Relaxed crystal structures

LiCuSe (P4/nmm), relaxed in HSE06:
{"group": "P4/nmm", "origin": 2, "cell": {"a": 3.889, "c": 6.34}, "sites": [["Cu", "2a", 0.75, 0.25, 0], ["Se", "2c", 0.25, 0.25, 0.2542], ["Li", "2c", 0.25, 0.25, 0.6658]]}
